Relaxed surfaces of BiLa2SeNaTe (P-3m1)

Miller indices refer to the conventional cell with roughly a = 4.5 Å, c = 22.1 Å. A slab's termination, or an adsorbate's site, needn't be the most stable one. Unless it was free, the lattice is the bulk crystal's, which may come from another functional.

A (0001) slab (4 Bi, 8 La, 4 Na, 4 Se and 4 Te atoms), relaxed in r2SCAN+rVV10 with the first 14 atoms held:
24
Lattice="4.5631 0 0 0 7.9035 0 0 0 37.4813" pbc="T T F"
Bi 0 0 13.512
Bi 2.282 3.952 13.512
La 0 2.634 15.498
La 2.282 6.586 15.498
Te 2.282 1.317 17.322
Te 0 5.269 17.322
Na 0 0 19.204
Na 2.282 3.952 19.204
Se 0 2.634 20.925
Se 2.282 6.586 20.925
La 2.282 1.317 22.439
La 0 5.269 22.439
Bi 0 0 24.432
Bi 2.282 3.952 24.432
Na 0 0.037 8.316
Te 0 2.67 9.709
Te 2.282 6.548 9.669
La 2.282 1.336 11.515
La 0 5.25 11.534
La 0 2.604 26.389
La 2.282 6.632 26.47
Se 2.282 1.366 27.903
Se 0 5.212 28.003
Na 2.282 3.906 29.201

A (01-14) slab (8 Bi, 16 La, 8 Na, 8 Se and 8 Te atoms), relaxed in r2SCAN+rVV10:
48
Lattice="4.5631 0 0 0 26.9611 0 0 0 25.5154" pbc="T T F"
Te 2.282 1.929 7.787
Bi 2.282 6.489 7.774
Te 2.282 11.099 7.825
La 0 8.82 7.927
Bi 2.282 20.041 7.914
La 0 4.081 8.005
Na 0 13.642 8.028
La 0 22.37 8.028
Se 2.282 15.764 8.091
Se 2.282 24.388 8.07
Na 0 26.667 8.122
La 0 17.648 8.263
La 2.282 11.241 11.048
La 2.282 24.741 11.036
Na 2.282 1.899 11.062
La 2.282 6.452 11.124
Bi 0 8.848 11.141
Na 2.282 15.785 11.097
Te 0 4.194 11.151
Te 0 13.473 11.194
Se 0 17.962 11.199
Bi 0 22.346 11.201
Se 0 26.724 11.217
La 2.282 19.948 11.284
La 0 0.062 14.231
Se 2.282 2.048 14.317
Te 2.282 6.538 14.321
Se 2.282 20.248 14.298
Bi 2.282 24.626 14.314
Na 0 4.225 14.419
Bi 2.282 11.162 14.375
La 0 13.558 14.391
Te 2.282 15.816 14.364
La 0 8.77 14.467
Na 0 18.111 14.453
La 0 22.231 14.48
La 2.282 2.362 17.253
Se 0 4.246 17.425
Na 2.282 20.305 17.393
Se 0 22.584 17.445
Na 2.282 6.369 17.488
La 2.282 15.929 17.51
La 2.282 24.602 17.487
La 2.282 11.191 17.589
Bi 0 26.931 17.602
Te 0 8.912 17.69
Bi 0 13.521 17.741
Te 0 18.082 17.728

A (0001) slab (2 Bi, 4 La, 2 Na, 2 Se and 2 Te atoms), relaxed in r2SCAN+rVV10 with the first 6 atoms held:
12
Lattice="4.5631 0 0 -2.2815 3.9517 0 0 0 35.7602" pbc="T T F"
Bi 0 0 13.512
La 0 2.634 15.498
Te 2.282 1.317 17.322
Na 0 0 19.204
Se 0 2.634 20.925
La 2.282 1.317 22.439
Na 0 0 8.199
Te 0 2.634 9.634
La 2.282 1.317 11.615
Bi 0 0 24.468
La 0 2.634 26.706
Se 2.282 1.317 27.921

A (01-13) slab (12 Bi, 24 La, 12 Na, 12 Se and 12 Te atoms), relaxed in r2SCAN+rVV10 with the first 28 atoms held:
72
Lattice="9.1261 0 0 -2.2815 24.8513 0 0 0 26.0593" pbc="T T F"
Na 2.282 6.481 11.293
Na 6.845 6.481 11.293
Te 0 8.763 11.553
Te 4.563 8.763 11.553
La 2.282 10.995 11.84
La 6.845 10.995 11.84
Bi 0 13.368 12.051
Bi 4.563 13.368 12.051
La 2.282 15.742 12.261
La 6.845 15.742 12.261
Te 0 17.974 12.549
Te 4.563 17.974 12.549
Na 2.282 20.256 12.809
Na 6.845 20.256 12.809
Se 0 22.397 13.145
Se 4.563 22.397 13.145
La 2.282 24.356 13.581
La 6.845 24.356 13.581
Bi 2.282 1.885 13.787
Bi 6.845 1.885 13.787
La 0 4.266 13.994
La 4.563 4.266 13.994
Se 2.282 6.225 14.429
Se 6.845 6.225 14.429
Na 0 8.366 14.766
Na 4.563 8.366 14.766
Te 2.282 10.648 15.026
Te 6.845 10.648 15.026
Te 2.3 6.959 7.988
Te 6.827 6.964 7.976
Na -0.001 5.129 8.205
La 4.562 9.027 8.422
La 0.002 9.055 8.415
Bi 2.285 11.466 8.501
Bi 6.841 11.463 8.523
La 0.001 13.738 8.859
La 4.562 13.741 8.859
Te 2.28 16.013 9.048
Te 6.846 16.013 9.045
Na 0.002 18.526 9.458
Na 4.562 18.527 9.458
Se 2.281 20.63 9.793
Se 6.845 20.626 9.793
Bi 4.563 0.019 10.21
Bi 0 0.051 10.204
La -0.004 22.469 10.21
La 4.567 22.469 10.211
La 2.318 2.298 10.658
La 6.808 2.299 10.658
Se 0 4.279 10.978
Se 4.563 4.277 11.042
La 0.026 12.968 15.214
La 4.537 12.968 15.213
Bi 6.845 15.236 15.611
Bi 2.282 15.259 15.609
La -0.003 17.674 15.677
La 4.567 17.674 15.677
Te 2.282 19.762 16.163
Te 6.845 19.767 16.164
Na 0.002 21.986 16.17
Na 4.563 21.994 16.174
Se 2.291 24.213 16.546
Se 6.834 24.213 16.549
La 2.283 1.338 16.918
La 6.842 1.367 16.919
Bi 0.034 3.607 17.301
Bi 4.529 3.602 17.34
La 6.842 5.946 17.36
La 2.283 6.124 17.372
Se -0.067 7.805 17.748
Se 4.629 7.81 17.738
Na 6.846 9.551 17.908

A (01-12) slab (6 Bi, 12 La, 6 Na, 6 Se and 6 Te atoms), relaxed in r2SCAN+rVV10:
36
Lattice="4.5631 0 0 0 23.2273 0 0 0 26.6302" pbc="T T F"
Te 2.282 7.338 8.108
Na 0 5.43 8.322
Se 0 19.126 8.705
La 0 9.367 8.999
La 2.282 20.74 9.237
Bi 2.282 11.654 9.455
Bi 0 0.008 9.558
La 0 13.862 10.227
La 2.282 2.125 10.292
Se 0 4.136 10.842
Te 2.282 15.975 10.836
Na 2.282 6.271 11.399
Na 0 18.23 11.422
Te 0 8.493 12.006
Se 2.282 20.328 12.229
La 2.282 10.647 12.692
La 0 22.2 12.736
Bi 2.282 1.345 13.315
Bi 0 12.958 13.315
La 0 3.717 13.894
La 2.282 15.27 13.938
Se 2.282 5.588 14.401
Te 0 17.424 14.624
Na 0 7.687 15.208
Na 2.282 19.645 15.232
Te 2.282 9.942 15.795
Se 0 21.78 15.788
La 2.282 0.565 16.339
La 0 12.054 16.403
Bi 0 2.681 17.072
Bi 2.282 14.263 17.175
La 2.282 5.177 17.393
La 0 16.55 17.631
Se 0 6.79 17.925
Na 0 20.486 18.308
Te 2.282 18.579 18.522
